Relaxed surfaces of Te3Cs2La2 (R-3m)

Miller indices refer to the conventional cell with roughly a = 4.6 Å, c = 53.2 Å. A slab's termination, or an adsorbate's site, needn't be the most stable one. Unless it was free, the lattice is the bulk crystal's, which may come from another functional.

A (0001) slab (2 Cs, 2 La and 3 Te atoms), relaxed in r2SCAN+rVV10:
7
Lattice="4.6723 0 0 -2.3361 4.0463 0 0 0 28.6932" pbc="T T F"
Cs 0 0 8.222
Te 2.336 1.349 10.7
La 0 2.698 12.525
Te 0 0 14.347
La 2.336 1.349 16.168
Te 0 2.698 17.993
Cs 0 0 20.471
